Relaxed structures from a DFT study of SiF2I adsorbed on Si-terminated MnP-type RhSi(011) (axes b < a < c)

They can include metastable forms and reference structures, such as a clean host or a free molecule. Learned potentials proposed many of the starting structures, and made any amorphous part.

A slab (F2IRh48Si49), relaxed in rev-vdW-DF2 with the first 48 atoms held:
100
Lattice="13.2151 0 0 -5.5688 11.9845 0 0 0 22.5" pbc="T T F"
Si 12.645 1.027 6
Si 5.431 1.414 6
Si 7.949 4.023 6
Si 0.735 4.41 6
Si 3.253 7.019 6
Si 9.255 7.406 6
Si -1.443 10.016 6
Si 4.559 10.403 6
Rh 10.353 0.718 6.726
Rh 1.421 2.201 6.726
Rh 5.657 3.714 6.726
Rh 9.94 5.197 6.726
Rh 0.961 6.71 6.726
Rh 5.244 8.194 6.726
Rh -3.735 9.707 6.726
Rh 0.548 11.19 6.726
Rh 3.475 0.243 6.992
Rh 7.711 1.756 6.992
Rh -1.221 3.239 6.992
Rh 3.015 4.752 6.992
Rh 7.298 6.235 6.992
Rh -1.681 7.748 6.992
Rh 2.602 9.231 6.992
Rh 6.838 10.744 6.992
Si 3.701 2.543 7.718
Si 9.702 2.93 7.718
Si -0.995 5.539 7.718
Si 5.006 5.926 7.718
Si 7.524 8.535 7.718
Si 0.31 8.922 7.718
Si 2.828 11.531 7.718
Si -4.386 11.918 7.718
Si 0.161 2.173 8.795
Si 6.162 2.559 8.795
Si 8.68 5.169 8.795
Si 1.466 5.556 8.795
Si 3.984 8.165 8.795
Si -3.23 8.552 8.795
Si -0.712 11.161 8.795
Si 5.289 11.548 8.795
Rh 6.848 0.35 9.521
Rh 11.084 1.863 9.521
Rh 2.152 3.346 9.521
Rh 6.388 4.859 9.521
Rh -2.544 6.343 9.521
Rh 1.692 7.856 9.521
Rh 5.975 9.339 9.521
Rh -3.004 10.852 9.521
Rh 4.228 1.398 9.724
Rh 8.441 2.921 9.727
Rh -0.479 4.388 9.722
Rh 3.745 5.915 9.735
Rh 8.046 7.391 9.735
Rh -0.953 8.911 9.733
Rh 3.351 10.382 9.73
Rh 7.587 11.938 9.782
Si 9.116 0.713 10.474
Si 1.946 1.094 10.457
Si 4.431 3.706 10.481
Si 10.445 4.078 10.485
Si -0.269 6.699 10.482
Si 5.754 7.075 10.482
Si 8.24 9.697 10.504
Si 1.054 10.072 10.483
Si 0.915 3.463 11.634
Si 5.602 0.46 11.66
Si 11.659 0.785 11.66
Si 7.012 3.783 11.664
Si 9.441 6.45 11.67
Si 2.312 6.788 11.666
Si 4.748 9.441 11.662
Si -2.397 9.772 11.664
Rh 3.275 0.175 12.227
Rh 7.704 1.565 12.25
Rh -1.371 3.154 12.255
Rh 3.006 4.566 12.267
Rh 7.141 6.158 12.261
Rh -1.685 7.565 12.27
Rh 2.434 9.162 12.266
Rh 6.826 10.558 12.304
Rh 5.011 2.636 12.499
Rh 9.234 4.143 12.499
Rh 0.318 5.635 12.495
Rh 4.538 7.152 12.498
Rh 8.835 8.629 12.52
Rh -0.174 10.159 12.496
Rh 4.13 11.611 12.463
Rh 0.639 1.157 12.637
Si 2.711 2.337 13.022
Si 5.239 4.943 13.038
Si 0.541 7.944 13.04
Si -1.988 5.323 13.051
Si 6.528 8.33 13.064
Si -4.156 10.928 13.081
Si 1.825 11.339 13.054
Si 9.912 1.938 13.155
Si -0.042 1.768 14.751
F 0.16 3.261 15.332
I 10.627 1.394 15.677
F 0.592 0.872 15.94

A slab (F2IRh48Si49), relaxed in rev-vdW-DF2 with the first 48 atoms held:
100
Lattice="13.2151 0 0 -5.5688 11.9845 0 0 0 22.5" pbc="T T F"
Si 12.645 1.027 6
Si 5.431 1.414 6
Si 7.949 4.023 6
Si 0.735 4.41 6
Si 3.253 7.019 6
Si 9.255 7.406 6
Si -1.443 10.016 6
Si 4.559 10.403 6
Rh 10.353 0.718 6.726
Rh 1.421 2.201 6.726
Rh 5.657 3.714 6.726
Rh 9.94 5.197 6.726
Rh 0.961 6.71 6.726
Rh 5.244 8.194 6.726
Rh -3.735 9.707 6.726
Rh 0.548 11.19 6.726
Rh 3.475 0.243 6.992
Rh 7.711 1.756 6.992
Rh -1.221 3.239 6.992
Rh 3.015 4.752 6.992
Rh 7.298 6.235 6.992
Rh -1.681 7.748 6.992
Rh 2.602 9.231 6.992
Rh 6.838 10.744 6.992
Si 3.701 2.543 7.718
Si 9.702 2.93 7.718
Si -0.995 5.539 7.718
Si 5.006 5.926 7.718
Si 7.524 8.535 7.718
Si 0.31 8.922 7.718
Si 2.828 11.531 7.718
Si -4.386 11.918 7.718
Si 0.161 2.173 8.795
Si 6.162 2.559 8.795
Si 8.68 5.169 8.795
Si 1.466 5.556 8.795
Si 3.984 8.165 8.795
Si -3.23 8.552 8.795
Si -0.712 11.161 8.795
Si 5.289 11.548 8.795
Rh 6.848 0.35 9.521
Rh 11.084 1.863 9.521
Rh 2.152 3.346 9.521
Rh 6.388 4.859 9.521
Rh -2.544 6.343 9.521
Rh 1.692 7.856 9.521
Rh 5.975 9.339 9.521
Rh -3.004 10.852 9.521
Rh 4.224 1.395 9.733
Rh -0.463 4.397 9.727
Rh 3.741 5.909 9.713
Rh -0.95 8.912 9.736
Rh 3.351 10.386 9.735
Rh 7.564 11.907 9.735
Rh 8.463 2.948 9.78
Rh 8.026 7.377 9.776
Si 10.48 4.09 10.426
Si 9.115 0.711 10.494
Si 1.928 1.086 10.487
Si 4.432 3.705 10.479
Si -0.264 6.709 10.483
Si 5.726 7.071 10.477
Si 8.245 9.706 10.483
Si 1.059 10.072 10.484
Si 9.444 6.483 11.619
Si 2.324 6.793 11.649
Si 5.614 0.469 11.67
Si 11.693 0.788 11.667
Si 0.903 3.451 11.66
Si 6.941 3.784 11.659
Si 4.751 9.454 11.668
Si -2.382 9.79 11.666
Rh -1.418 3.17 12.227
Rh 2.997 4.567 12.19
Rh 3.308 0.178 12.271
Rh 7.7 1.583 12.289
Rh -1.683 7.573 12.275
Rh 2.454 9.155 12.264
Rh 6.833 10.57 12.285
Rh 0.7 1.177 12.502
Rh 4.997 2.649 12.499
Rh 0.323 5.64 12.493
Rh 7.171 6.074 12.461
Rh 4.561 7.131 12.492
Rh 8.83 8.633 12.489
Rh -0.154 10.151 12.5
Rh 4.137 11.629 12.511
Rh 9.199 4.155 12.554
Si -1.968 5.338 13.009
Si 0.554 7.943 13.042
Si -4.152 10.946 13.041
Si 9.926 1.937 13.076
Si 2.696 2.361 13.063
Si 6.526 8.34 13.06
Si 1.831 11.332 13.051
Si 5.133 4.93 13.301
Si 8.274 5.332 14.36
F 9.086 6.419 15.229
F 7.752 4.329 15.498
I 4.576 5.323 15.726

A slab (F2IRh48Si49), relaxed in rev-vdW-DF2 with the first 48 atoms held:
100
Lattice="13.2151 0 0 -5.5688 11.9845 0 0 0 22.5" pbc="T T F"
Si 12.645 1.027 6
Si 5.431 1.414 6
Si 7.949 4.023 6
Si 0.735 4.41 6
Si 3.253 7.019 6
Si 9.255 7.406 6
Si -1.443 10.016 6
Si 4.559 10.403 6
Rh 10.353 0.718 6.726
Rh 1.421 2.201 6.726
Rh 5.657 3.714 6.726
Rh 9.94 5.197 6.726
Rh 0.961 6.71 6.726
Rh 5.244 8.194 6.726
Rh -3.735 9.707 6.726
Rh 0.548 11.19 6.726
Rh 3.475 0.243 6.992
Rh 7.711 1.756 6.992
Rh -1.221 3.239 6.992
Rh 3.015 4.752 6.992
Rh 7.298 6.235 6.992
Rh -1.681 7.748 6.992
Rh 2.602 9.231 6.992
Rh 6.838 10.744 6.992
Si 3.701 2.543 7.718
Si 9.702 2.93 7.718
Si -0.995 5.539 7.718
Si 5.006 5.926 7.718
Si 7.524 8.535 7.718
Si 0.31 8.922 7.718
Si 2.828 11.531 7.718
Si -4.386 11.918 7.718
Si 0.161 2.173 8.795
Si 6.162 2.559 8.795
Si 8.68 5.169 8.795
Si 1.466 5.556 8.795
Si 3.984 8.165 8.795
Si -3.23 8.552 8.795
Si -0.712 11.161 8.795
Si 5.289 11.548 8.795
Rh 6.848 0.35 9.521
Rh 11.084 1.863 9.521
Rh 2.152 3.346 9.521
Rh 6.388 4.859 9.521
Rh -2.544 6.343 9.521
Rh 1.692 7.856 9.521
Rh 5.975 9.339 9.521
Rh -3.004 10.852 9.521
Rh 4.222 1.395 9.727
Rh 8.442 2.919 9.735
Rh -0.468 4.403 9.742
Rh 8.047 7.385 9.732
Rh -0.948 8.914 9.731
Rh 3.351 10.385 9.723
Rh 7.57 11.911 9.738
Rh 3.739 5.899 9.784
Si 9.121 0.708 10.487
Si 1.936 1.077 10.465
Si 4.437 3.691 10.478
Si 10.45 4.078 10.489
Si -0.264 6.713 10.472
Si 5.763 7.078 10.478
Si 8.252 9.695 10.482
Si 1.06 10.074 10.486
Si 0.913 3.445 11.63
Si 5.624 0.472 11.666
Si 11.697 0.799 11.667
Si 7.018 3.799 11.659
Si 9.456 6.454 11.665
Si 2.293 6.833 11.656
Si 4.748 9.466 11.659
Si -2.369 9.759 11.666
Rh 3.327 0.149 12.241
Rh 2.459 9.184 12.245
Rh 7.701 1.592 12.271
Rh -1.382 3.165 12.27
Rh 7.152 6.169 12.269
Rh -1.656 7.547 12.255
Rh 6.845 10.572 12.269
Rh 0.724 1.155 12.48
Rh 4.989 2.671 12.514
Rh 9.24 4.17 12.509
Rh 2.927 4.618 12.485
Rh 0.325 5.613 12.509
Rh 4.542 7.158 12.484
Rh 8.846 8.627 12.499
Rh -0.152 10.146 12.499
Rh 4.139 11.638 12.508
Si 2.716 2.288 13.03
Si 5.279 4.962 13.047
Si 6.534 8.343 13.037
Si -4.139 10.927 13.038
Si 9.935 1.953 13.052
Si -1.978 5.341 13.074
Si 1.834 11.332 13.061
Si 0.558 7.954 13.156
Si 2.13 4.997 14.618
F 0.986 4.075 15.291
F 3.317 4.879 15.716
I 1.341 7.373 15.664

A slab (F2IRh48Si49), relaxed in rev-vdW-DF2 with the first 48 atoms held:
100
Lattice="13.2151 0 0 -5.5688 11.9845 0 0 0 22.5" pbc="T T F"
Si 12.645 1.027 6
Si 5.431 1.414 6
Si 7.949 4.023 6
Si 0.735 4.41 6
Si 3.253 7.019 6
Si 9.255 7.406 6
Si -1.443 10.016 6
Si 4.559 10.403 6
Rh 10.353 0.718 6.726
Rh 1.421 2.201 6.726
Rh 5.657 3.714 6.726
Rh 9.94 5.197 6.726
Rh 0.961 6.71 6.726
Rh 5.244 8.194 6.726
Rh -3.735 9.707 6.726
Rh 0.548 11.19 6.726
Rh 3.475 0.243 6.992
Rh 7.711 1.756 6.992
Rh -1.221 3.239 6.992
Rh 3.015 4.752 6.992
Rh 7.298 6.235 6.992
Rh -1.681 7.748 6.992
Rh 2.602 9.231 6.992
Rh 6.838 10.744 6.992
Si 3.701 2.543 7.718
Si 9.702 2.93 7.718
Si -0.995 5.539 7.718
Si 5.006 5.926 7.718
Si 7.524 8.535 7.718
Si 0.31 8.922 7.718
Si 2.828 11.531 7.718
Si -4.386 11.918 7.718
Si 0.161 2.173 8.795
Si 6.162 2.559 8.795
Si 8.68 5.169 8.795
Si 1.466 5.556 8.795
Si 3.984 8.165 8.795
Si -3.23 8.552 8.795
Si -0.712 11.161 8.795
Si 5.289 11.548 8.795
Rh 6.848 0.35 9.521
Rh 11.084 1.863 9.521
Rh 2.152 3.346 9.521
Rh 6.388 4.859 9.521
Rh -2.544 6.343 9.521
Rh 1.692 7.856 9.521
Rh 5.975 9.339 9.521
Rh -3.004 10.852 9.521
Rh 4.223 1.396 9.736
Rh 8.441 2.92 9.733
Rh -0.478 4.384 9.713
Rh 3.748 5.918 9.735
Rh 3.351 10.38 9.735
Rh 7.569 11.919 9.727
Rh 8.062 7.419 9.78
Rh -0.952 8.889 9.776
Si 8.249 9.73 10.426
Si 9.128 0.708 10.487
Si 1.936 1.09 10.483
Si 4.428 3.707 10.484
Si 10.448 4.082 10.479
Si -0.26 6.675 10.477
Si 5.759 7.068 10.495
Si 1.068 10.07 10.483
Si 0.922 3.472 11.649
Si -2.36 9.798 11.619
Si 5.622 0.468 11.666
Si 11.705 0.775 11.66
Si 7.015 3.792 11.67
Si 9.461 6.391 11.658
Si 2.312 6.794 11.668
Si 4.743 9.438 11.667
Rh -1.38 3.144 12.19
Rh 6.859 10.537 12.227
Rh 3.318 0.167 12.275
Rh 7.724 1.577 12.27
Rh 3.009 4.585 12.264
Rh 7.147 6.152 12.29
Rh 2.447 9.153 12.285
Rh 0.719 1.171 12.493
Rh 5.011 2.64 12.5
Rh 9.252 4.151 12.499
Rh 0.285 5.644 12.492
Rh 4.543 7.154 12.512
Rh -1.773 7.564 12.461
Rh -0.152 10.148 12.489
Rh 4.159 11.617 12.502
Rh 8.847 8.595 12.554
Si 2.71 2.351 13.042
Si -4.159 10.951 13.009
Si 1.848 11.333 13.041
Si 9.961 1.942 13.063
Si 5.246 4.938 13.051
Si 0.554 7.935 13.06
Si 6.529 8.32 13.076
Si -1.952 5.235 13.301
Si -2.914 8.247 14.361
F -2.271 9.441 15.231
F 9.619 7.345 15.498
I -1.35 4.888 15.723

A slab (F2IRh48Si49), relaxed in rev-vdW-DF2 with the first 48 atoms held:
100
Lattice="13.2151 0 0 -5.5688 11.9845 0 0 0 22.5" pbc="T T F"
Si 12.645 1.027 6
Si 5.431 1.414 6
Si 7.949 4.023 6
Si 0.735 4.41 6
Si 3.253 7.019 6
Si 9.255 7.406 6
Si -1.443 10.016 6
Si 4.559 10.403 6
Rh 10.353 0.718 6.726
Rh 1.421 2.201 6.726
Rh 5.657 3.714 6.726
Rh 9.94 5.197 6.726
Rh 0.961 6.71 6.726
Rh 5.244 8.194 6.726
Rh -3.735 9.707 6.726
Rh 0.548 11.19 6.726
Rh 3.475 0.243 6.992
Rh 7.711 1.756 6.992
Rh -1.221 3.239 6.992
Rh 3.015 4.752 6.992
Rh 7.298 6.235 6.992
Rh -1.681 7.748 6.992
Rh 2.602 9.231 6.992
Rh 6.838 10.744 6.992
Si 3.701 2.543 7.718
Si 9.702 2.93 7.718
Si -0.995 5.539 7.718
Si 5.006 5.926 7.718
Si 7.524 8.535 7.718
Si 0.31 8.922 7.718
Si 2.828 11.531 7.718
Si -4.386 11.918 7.718
Si 0.161 2.173 8.795
Si 6.162 2.559 8.795
Si 8.68 5.169 8.795
Si 1.466 5.556 8.795
Si 3.984 8.165 8.795
Si -3.23 8.552 8.795
Si -0.712 11.161 8.795
Si 5.289 11.548 8.795
Rh 6.848 0.35 9.521
Rh 11.084 1.863 9.521
Rh 2.152 3.346 9.521
Rh 6.388 4.859 9.521
Rh -2.544 6.343 9.521
Rh 1.692 7.856 9.521
Rh 5.975 9.339 9.521
Rh -3.004 10.852 9.521
Rh 4.22 1.391 9.725
Rh 8.443 2.915 9.732
Rh -0.47 4.399 9.744
Rh 8.042 7.385 9.733
Rh -0.946 8.911 9.736
Rh 3.349 10.385 9.733
Rh 7.572 11.912 9.743
Rh 3.749 5.907 9.797
Si 9.124 0.709 10.487
Si 1.936 1.078 10.471
Si 4.447 3.685 10.468
Si 10.447 4.079 10.486
Si -0.269 6.7 10.481
Si 5.754 7.082 10.512
Si 8.253 9.695 10.483
Si 1.056 10.079 10.49
Si 0.913 3.454 11.637
Si 7.027 3.798 11.643
Si 2.315 6.818 11.615
Si 5.627 0.48 11.656
Si 11.702 0.801 11.667
Si 9.447 6.456 11.656
Si 4.754 9.465 11.653
Si -2.37 9.775 11.661
Rh 3.33 0.156 12.254
Rh 7.71 1.599 12.273
Rh -1.373 3.176 12.275
Rh 7.15 6.173 12.279
Rh -1.67 7.564 12.27
Rh 2.451 9.178 12.272
Rh 6.844 10.571 12.279
Rh 2.937 4.598 12.448
Rh 0.725 1.163 12.489
Rh 4.997 2.665 12.502
Rh 9.242 4.167 12.511
Rh 0.343 5.654 12.535
Rh 8.851 8.632 12.502
Rh -0.145 10.17 12.517
Rh 4.14 11.637 12.51
Rh 4.523 7.159 12.577
Si 2.723 2.288 13.042
Si 5.314 4.936 13.046
Si 0.529 7.969 13.034
Si 6.557 8.344 13.04
Si -4.138 10.932 13.04
Si 9.944 1.956 13.053
Si -1.982 5.345 13.053
Si 1.836 11.358 13.063
Si 2.439 5.065 14.648
I 3.307 7.417 15.294
F 0.988 4.986 15.354
F 3.323 4.196 15.691
